Relaxed structures: P-4m2 InGaP2(100) [zincblende (110)] on Fm-3m HfO2(110)

3 cells of InGaP2(100) on 4 of HfO2(110), with [011] along [1-10]; the film is strained by +3.2% and +1.9% in the plane and −1.3% along its normal. The learned potential PET-MAD placed the film on the substrate, for up to three pairs of terminations. DFT then relaxed up to 6 Å on each side of the interface, with the rest of the substrate held and the rest of the film rigid, and the same atoms of each slab alone.

The interface (18 Ga, 44 Hf, 18 In, 88 O and 36 P atoms), relaxed in r2SCAN+rVV10:
204
Lattice="7.1247 0 0 0 10.0759 0 0 0 56" pbc="T T F"
O 1.782 1.212 6.784
O 5.344 1.212 6.784
O 1.782 3.824 6.781
O 5.344 3.824 6.781
O 1.782 6.25 6.784
O 5.344 6.25 6.784
O 1.782 8.862 6.781
O 5.344 8.862 6.781
Hf 0.001 5.034 7.038
Hf 3.563 5.034 7.038
Hf 0.001 10.072 7.038
Hf 3.563 10.072 7.038
Hf 1.783 2.517 8.436
Hf 5.345 2.517 8.436
Hf 1.783 7.554 8.436
Hf 5.345 7.554 8.436
O 0.001 1.262 8.608
O 3.563 1.262 8.608
O 0.002 3.763 8.607
O 3.564 3.763 8.607
O 0.001 6.3 8.608
O 3.563 6.3 8.608
O 0.002 8.801 8.607
O 3.564 8.801 8.607
O 1.782 1.262 10.388
O 5.344 1.262 10.388
O 1.782 3.783 10.388
O 5.344 3.783 10.388
O 1.782 6.3 10.388
O 5.344 6.3 10.388
O 1.782 8.821 10.388
O 5.344 8.821 10.388
Hf 3.561 0 10.46
Hf 7.124 0 10.46
Hf 3.561 5.038 10.46
Hf 7.124 5.038 10.46
O 0 1.259 12.174
O 3.562 1.259 12.174
Hf 1.781 2.519 12.174
Hf 5.343 2.519 12.174
O 0 3.779 12.174
O 3.562 3.779 12.174
O 0 6.297 12.174
O 3.562 6.297 12.174
Hf 1.781 7.557 12.174
Hf 5.343 7.557 12.174
O 0 8.816 12.174
O 3.562 8.816 12.174
Hf 0 0 13.955
Hf 3.562 0 13.955
O 1.781 1.259 13.955
O 5.343 1.259 13.955
O 1.781 3.779 13.955
O 5.343 3.779 13.955
Hf 0 5.038 13.955
Hf 3.562 5.038 13.955
O 1.781 6.297 13.955
O 5.343 6.297 13.955
O 1.781 8.816 13.955
O 5.343 8.816 13.955
O 0 1.259 15.736
O 3.562 1.259 15.736
Hf 1.781 2.519 15.736
Hf 5.343 2.519 15.736
O 0 3.779 15.736
O 3.562 3.779 15.736
O 0 6.297 15.736
O 3.562 6.297 15.736
Hf 1.781 7.557 15.736
Hf 5.343 7.557 15.736
O 0 8.816 15.736
O 3.562 8.816 15.736
Hf 0 0 17.517
Hf 3.562 0 17.517
O 1.781 1.259 17.517
O 5.343 1.259 17.517
O 1.781 3.779 17.517
O 5.343 3.779 17.517
Hf 0 5.038 17.517
Hf 3.562 5.038 17.517
O 1.781 6.297 17.517
O 5.343 6.297 17.517
O 1.781 8.816 17.517
O 5.343 8.816 17.517
O 0 1.259 19.298
O 3.562 1.259 19.298
Hf 1.781 2.519 19.298
Hf 5.343 2.519 19.298
O 0 3.779 19.298
O 3.562 3.779 19.298
O 0 6.297 19.298
O 3.562 6.297 19.298
Hf 1.781 7.557 19.298
Hf 5.343 7.557 19.298
O 0 8.816 19.298
O 3.562 8.816 19.298
O 1.772 1.117 20.896
O 5.358 3.717 21.016
O 1.79 6.228 20.998
O 5.327 8.742 21.007
Hf 3.558 0.053 21.084
Hf 7.115 0.057 21.099
O 1.776 3.699 21.146
Hf 0.039 4.97 21.067
Hf 3.542 4.965 21.079
O 5.325 1.198 21.162
O 5.368 6.208 21.238
O 1.792 8.766 21.215
O 3.345 1.318 22.834
O 0.135 1.383 22.812
O 3.659 3.763 22.829
Hf 5.36 7.516 22.815
O 7.025 3.838 22.87
Hf 1.821 7.654 22.864
Hf 5.338 2.453 22.966
O 0.297 6.334 23.041
O 3.371 6.33 22.989
O 6.873 8.895 22.99
Hf 1.767 2.715 23.102
O 3.822 8.877 23.056
O 5.27 0.928 24.396
O 1.789 4.225 24.529
O 5.427 6.409 24.507
O 1.769 8.845 24.491
Hf 0.104 0.094 24.645
Hf 3.342 0.122 24.642
Hf 3.77 5.053 24.623
Hf 6.974 5.064 24.637
O 5.4 3.799 24.703
O 1.758 1.389 24.838
O 3.434 5.854 26.262
O 6.599 9.542 26.304
P 0.5 5.795 27.241
P 3.303 9.244 27.232
P 5.423 2.429 27.361
Ga 2.77 6.832 27.628
Ga 5.51 0.053 27.712
Ga 0.267 3.515 27.928
In 1.892 0.02 29.238
In 4.172 3.424 29.339
In 6.403 6.746 29.314
P 1.75 2.581 29.455
P 3.976 5.984 29.485
P 6.602 9.267 29.564
P 0.656 5.819 31.312
P 3.103 9.204 31.331
Ga 5.363 0.035 31.409
P 5.449 2.472 31.364
Ga 0.576 3.387 31.413
Ga 2.919 6.768 31.43
In 1.773 0.031 33.349
P 1.705 2.602 33.346
In 4.148 3.39 33.349
P 4.08 5.961 33.346
In 6.523 6.748 33.349
P 6.455 9.319 33.346
Ga 5.34 0.022 35.313
P 5.464 2.453 35.316
Ga 0.591 3.38 35.313
P 0.714 5.811 35.316
Ga 2.966 6.739 35.313
P 3.089 9.17 35.316
In 1.773 0.031 37.283
P 1.705 2.602 37.28
In 4.148 3.39 37.283
P 4.08 5.961 37.28
In 6.523 6.748 37.283
P 6.455 9.319 37.28
Ga 5.34 0.022 39.248
Ga 0.591 3.38 39.248
Ga 2.966 6.739 39.248
P 5.464 2.453 39.25
P 0.714 5.811 39.25
P 3.089 9.17 39.25
In 1.773 0.031 41.218
P 1.705 2.602 41.215
In 4.148 3.39 41.218
P 4.08 5.961 41.215
In 6.523 6.748 41.218
P 6.455 9.319 41.215
Ga 5.34 0.022 43.182
P 5.464 2.453 43.185
Ga 0.591 3.38 43.182
P 0.714 5.811 43.185
Ga 2.966 6.739 43.182
P 3.089 9.17 43.185
In 1.763 0.032 45.13
In 4.138 3.391 45.13
In 6.512 6.75 45.13
P 1.68 2.61 45.154
P 4.055 5.969 45.154
P 6.429 9.328 45.154
Ga 5.328 0.032 47.158
P 5.452 2.463 47.152
Ga 0.578 3.39 47.158
P 0.702 5.821 47.152
Ga 2.953 6.749 47.158
P 3.077 9.18 47.152
In 1.438 0.257 48.67
In 3.813 3.616 48.67
In 6.188 6.974 48.67
P 1.552 2.697 49.219
P 3.927 6.056 49.219
P 6.302 9.415 49.219

The strained slab of P-4m2 InGaP2(100) [zincblende (110)] alone (18 Ga, 18 In and 36 P atoms), relaxed in r2SCAN+rVV10:
72
Lattice="7.1247 0 0 0 10.0759 0 0 0 35.84" pbc="T T F"
P 5.399 2.528 6.921
P 0.648 5.887 6.92
P 3.024 9.245 6.921
Ga 5.042 0.261 7.607
Ga 0.293 3.62 7.607
Ga 2.667 6.978 7.607
In 1.795 0.041 9.002
In 4.17 3.4 9.002
In 6.545 6.759 9.001
P 1.736 2.601 9.158
P 4.111 5.96 9.158
P 6.486 9.319 9.158
P 5.454 2.488 11.049
P 0.703 5.847 11.049
P 3.079 9.205 11.049
Ga 5.341 0.05 11.11
Ga 0.592 3.409 11.11
Ga 2.966 6.767 11.11
In 1.784 0.044 13.05
P 1.716 2.615 13.046
In 4.159 3.402 13.05
P 4.091 5.973 13.046
In 6.533 6.761 13.05
P 6.466 9.332 13.046
Ga 5.351 0.034 15.014
P 5.474 2.465 15.016
Ga 0.601 3.393 15.014
P 0.724 5.824 15.016
Ga 2.976 6.752 15.014
P 3.099 9.182 15.016
In 1.784 0.044 16.984
P 1.716 2.615 16.981
In 4.159 3.402 16.984
P 4.091 5.973 16.981
In 6.533 6.761 16.984
P 6.466 9.332 16.981
Ga 5.351 0.034 18.948
Ga 0.601 3.393 18.948
Ga 2.976 6.752 18.948
P 5.474 2.465 18.951
P 0.724 5.824 18.951
P 3.099 9.182 18.951
In 1.784 0.044 20.919
P 1.716 2.615 20.916
In 4.159 3.402 20.919
P 4.091 5.973 20.916
In 6.533 6.761 20.919
P 6.466 9.332 20.916
Ga 5.351 0.034 22.883
P 5.474 2.465 22.886
Ga 0.601 3.393 22.883
P 0.724 5.824 22.886
Ga 2.976 6.752 22.883
P 3.099 9.182 22.886
In 1.773 0.045 24.831
In 4.148 3.404 24.831
In 6.523 6.762 24.831
P 1.69 2.623 24.855
P 4.065 5.982 24.855
P 6.44 9.34 24.855
Ga 5.339 0.044 26.859
P 5.462 2.475 26.852
Ga 0.589 3.403 26.859
P 0.712 5.834 26.852
Ga 2.964 6.761 26.859
P 3.087 9.193 26.852
In 1.449 0.27 28.371
In 3.824 3.628 28.371
In 6.199 6.987 28.371
P 1.562 2.71 28.92
P 3.937 6.069 28.92
P 6.312 9.427 28.92

The interface (18 Ga, 44 Hf, 18 In, 88 O and 36 P atoms), relaxed in r2SCAN+rVV10:
204
Lattice="7.1247 0 0 0 10.0759 0 0 0 56" pbc="T T F"
O 1.782 1.212 6.868
O 5.344 1.212 6.868
O 1.782 3.824 6.865
O 5.344 3.824 6.865
O 1.782 6.25 6.868
O 5.344 6.25 6.868
O 1.782 8.862 6.865
O 5.344 8.862 6.865
Hf 0.001 5.034 7.123
Hf 3.563 5.034 7.123
Hf 0.001 10.072 7.123
Hf 3.563 10.072 7.123
Hf 1.783 2.517 8.52
Hf 5.345 2.517 8.52
Hf 1.783 7.554 8.52
Hf 5.345 7.554 8.52
O 0.001 1.262 8.692
O 3.563 1.262 8.692
O 0.002 3.763 8.691
O 3.564 3.763 8.691
O 0.001 6.3 8.692
O 3.563 6.3 8.692
O 0.002 8.801 8.691
O 3.564 8.801 8.691
Hf 3.561 0 10.544
Hf 7.124 0 10.544
O 1.782 1.262 10.473
O 5.344 1.262 10.473
O 1.782 3.783 10.472
O 5.344 3.783 10.472
Hf 3.561 5.038 10.544
Hf 7.124 5.038 10.544
O 1.782 6.3 10.473
O 5.344 6.3 10.473
O 1.782 8.821 10.472
O 5.344 8.821 10.472
O 0 1.259 12.258
O 3.562 1.259 12.258
Hf 1.781 2.519 12.258
Hf 5.343 2.519 12.258
O 0 3.779 12.258
O 3.562 3.779 12.258
O 0 6.297 12.258
O 3.562 6.297 12.258
Hf 1.781 7.557 12.258
Hf 5.343 7.557 12.258
O 0 8.816 12.258
O 3.562 8.816 12.258
Hf 0 0 14.039
Hf 3.562 0 14.039
O 1.781 1.259 14.039
O 5.343 1.259 14.039
O 1.781 3.779 14.039
O 5.343 3.779 14.039
Hf 0 5.038 14.039
Hf 3.562 5.038 14.039
O 1.781 6.297 14.039
O 5.343 6.297 14.039
O 1.781 8.816 14.039
O 5.343 8.816 14.039
O 0 1.259 15.82
O 3.562 1.259 15.82
Hf 1.781 2.519 15.82
Hf 5.343 2.519 15.82
O 0 3.779 15.82
O 3.562 3.779 15.82
O 0 6.297 15.82
O 3.562 6.297 15.82
Hf 1.781 7.557 15.82
Hf 5.343 7.557 15.82
O 0 8.816 15.82
O 3.562 8.816 15.82
Hf 0 0 17.601
Hf 3.562 0 17.601
O 1.781 1.259 17.601
O 5.343 1.259 17.601
O 1.781 3.779 17.601
O 5.343 3.779 17.601
Hf 0 5.038 17.601
Hf 3.562 5.038 17.601
O 1.781 6.297 17.601
O 5.343 6.297 17.601
O 1.781 8.816 17.601
O 5.343 8.816 17.601
O 0 1.259 19.383
O 3.562 1.259 19.383
Hf 1.781 2.519 19.383
Hf 5.343 2.519 19.383
O 0 3.779 19.383
O 3.562 3.779 19.383
O 0 6.297 19.383
O 3.562 6.297 19.383
Hf 1.781 7.557 19.383
Hf 5.343 7.557 19.383
O 0 8.816 19.383
O 3.562 8.816 19.383
O 1.796 0.996 20.931
O 1.759 6.059 20.957
O 5.344 3.702 21.086
Hf 0.062 4.973 21.099
Hf 3.503 5.02 21.108
O 5.316 8.731 21.101
Hf 0.012 0.041 21.202
Hf 3.527 10.066 21.176
O 5.264 1.192 21.338
O 1.749 3.57 21.28
O 5.436 6.195 21.276
O 1.869 8.631 21.393
O 0.181 1.427 22.841
O 3.458 6.446 22.789
O 3.605 3.901 22.918
Hf 5.447 7.539 22.855
Hf 5.315 2.684 22.97
O 6.985 3.955 22.995
O 6.928 8.983 23.047
O 0.276 6.496 23.146
O 3.172 1.366 23.232
O 3.918 8.933 23.248
Hf 1.708 2.768 23.326
Hf 1.879 7.825 23.339
O 5.319 1.322 24.394
Hf 3.63 5.28 24.475
O 1.79 9.427 24.546
Hf 7.064 0.28 24.638
O 5.323 6.539 24.642
O 1.783 4.334 24.664
Hf 6.902 5.205 24.704
O 5.281 4.018 24.804
Hf 3.759 0.096 24.863
O 2.456 6.82 25.113
O 0.967 1.911 25.283
O 5.561 9.297 25.59
P 4.905 2.098 27.224
In 0.27 2.773 27.212
P 0.267 5.385 27.302
In 2.418 6.706 27.338
P 2.744 9.163 27.374
In 5.164 9.721 27.73
P 4.001 5.416 29.022
P 1.691 2.055 29.201
Ga 3.966 2.939 29.18
Ga 6.269 6.2 29.224
P 6.624 8.62 29.343
Ga 1.673 9.755 29.347
In 2.777 6.277 31.129
P 5.048 2.183 31.186
In 0.377 2.953 31.187
P 0.304 5.503 31.198
P 2.746 8.86 31.247
In 5.173 9.678 31.208
P 1.708 2.02 33.159
Ga 3.96 2.948 33.157
P 4.083 5.379 33.159
Ga 6.335 6.307 33.157
P 6.458 8.738 33.159
Ga 1.585 9.665 33.157
P 5.074 2.17 35.124
In 0.393 2.957 35.127
P 0.325 5.529 35.124
In 2.768 6.316 35.127
P 2.7 8.887 35.124
In 5.142 9.675 35.127
P 1.708 2.02 37.094
Ga 3.96 2.948 37.091
P 4.083 5.379 37.094
Ga 6.335 6.307 37.091
P 6.458 8.738 37.094
Ga 1.585 9.665 37.091
P 5.074 2.17 39.058
In 0.393 2.957 39.061
P 0.325 5.529 39.058
In 2.768 6.316 39.061
P 2.7 8.887 39.058
In 5.142 9.675 39.061
P 1.708 2.02 41.028
Ga 3.96 2.948 41.026
P 4.083 5.379 41.028
Ga 6.335 6.307 41.026
P 6.458 8.738 41.028
Ga 1.585 9.665 41.026
P 5.074 2.17 42.993
In 0.393 2.957 42.996
P 0.325 5.529 42.993
In 2.768 6.316 42.996
P 2.7 8.887 42.993
In 5.142 9.675 42.996
Ga 3.948 2.969 44.929
Ga 6.323 6.327 44.929
Ga 1.573 9.686 44.929
P 1.687 2.047 44.991
P 4.062 5.406 44.991
P 6.437 8.764 44.991
P 5.09 2.16 46.883
P 0.34 5.518 46.883
P 2.715 8.877 46.883
In 0.397 2.959 47.037
In 2.772 6.318 47.037
In 5.146 9.676 47.037
Ga 3.659 3.164 48.447
Ga 6.034 6.523 48.447
Ga 1.284 9.881 48.447
P 1.628 2.084 49.12
P 4.003 5.442 49.12
P 6.378 8.801 49.12

The strained slab of P-4m2 InGaP2(100) [zincblende (110)] alone (18 Ga, 18 In and 36 P atoms), relaxed in r2SCAN+rVV10:
72
Lattice="7.1247 0 0 0 10.0759 0 0 0 35.84" pbc="T T F"
P 4.944 2.268 6.933
P 0.194 5.627 6.933
P 2.569 8.986 6.933
In 0.084 3.186 7.474
In 2.459 6.545 7.474
In 4.834 9.903 7.474
P 1.722 2.03 8.991
Ga 3.979 2.953 8.98
P 4.097 5.388 8.991
Ga 6.354 6.312 8.98
P 6.472 8.747 8.991
Ga 1.604 9.671 8.98
P 5.067 2.18 10.989
In 0.402 2.962 11.001
P 0.318 5.539 10.989
In 2.777 6.32 11.001
P 2.692 8.898 10.989
In 5.152 9.679 11.001
P 1.721 2.027 12.959
Ga 3.973 2.955 12.956
P 4.096 5.386 12.959
Ga 6.348 6.313 12.956
P 6.471 8.744 12.959
Ga 1.598 9.672 12.956
P 5.088 2.176 14.924
In 0.406 2.964 14.927
P 0.338 5.535 14.924
In 2.781 6.323 14.927
P 2.713 8.894 14.924
In 5.155 9.681 14.927
P 1.721 2.027 16.893
Ga 3.973 2.955 16.891
P 4.096 5.386 16.893
Ga 6.348 6.313 16.891
P 6.471 8.744 16.893
Ga 1.598 9.672 16.891
P 5.088 2.176 18.858
In 0.406 2.964 18.861
P 0.338 5.535 18.858
In 2.781 6.323 18.861
P 2.713 8.894 18.858
In 5.155 9.681 18.861
P 1.721 2.027 20.828
Ga 3.973 2.955 20.826
P 4.096 5.386 20.828
Ga 6.348 6.313 20.826
P 6.471 8.744 20.828
Ga 1.598 9.672 20.826
P 5.088 2.176 22.793
In 0.406 2.964 22.796
P 0.338 5.535 22.793
In 2.781 6.323 22.796
P 2.713 8.894 22.793
In 5.155 9.681 22.796
Ga 3.961 2.975 24.729
Ga 6.336 6.334 24.729
Ga 1.586 9.692 24.729
P 1.7 2.054 24.791
P 4.075 5.412 24.791
P 6.45 8.771 24.791
P 5.103 2.166 26.682
P 0.353 5.525 26.682
P 2.728 8.883 26.682
In 0.41 2.966 26.837
In 2.785 6.324 26.837
In 5.16 9.683 26.837
Ga 3.672 3.171 28.247
Ga 6.047 6.529 28.247
Ga 1.297 9.888 28.247
P 1.641 2.09 28.92
P 4.016 5.449 28.92
P 6.391 8.807 28.92
